Relaxed crystal structures

Y3SiO (Pnma), relaxed in r2SCAN:
{"group": "Pnma", "cell": {"a": 7.272, "b": 9.158, "c": 6.255}, "sites": [["Y", "4c", 0.0279, 0.25, 0.1126], ["Y", "8d", 0.1861, 0.0511, 0.671], ["Si", "4c", 0.389, 0.25, 0.9434], ["O", "4a", 0, 0, 0]]}
